Relaxed structures from a DFT study of gaseous RhO(OH)2; name: dihydroxooxorhodium

They can include metastable forms and fragments. An ion may have rearranged or come apart. Learned potentials proposed many of the starting structures.

The neutral form of RhO(OH)2 (2 H, 3 O and 1 Rh atoms, doublet), relaxed in ωB97X-D3(BJ):
6
pbc="F F F"
Rh -0.096 0.414 -0.338
O 0.355 0.985 -1.813
O 0.832 0.838 1.201
H 1.584 0.249 1.345
O -1.483 -0.787 -0.137
H -1.193 -1.7 -0.258

The cation of RhO(OH)2 (2 H, 3 O and 1 Rh atoms, charge +1, triplet), relaxed in ωB97X-D3(BJ):
6
pbc="F F F"
Rh -0.027 0.312 -0.323
O 0.392 0.96 -1.801
O 0.819 0.844 1.174
H 1.617 0.347 1.434
O -1.47 -0.753 -0.175
H -1.331 -1.71 -0.31

The anion of RhO(OH)2 (2 H, 3 O and 1 Rh atoms, charge -1, singlet), relaxed in ωB97X-D3(BJ):
6
pbc="F F F"
Rh -0.13 0.393 -0.254
O 0.277 1.064 -1.764
O 0.931 0.885 1.28
H 1.69 0.293 1.301
O -1.572 -0.886 -0.181
H -1.196 -1.749 -0.382
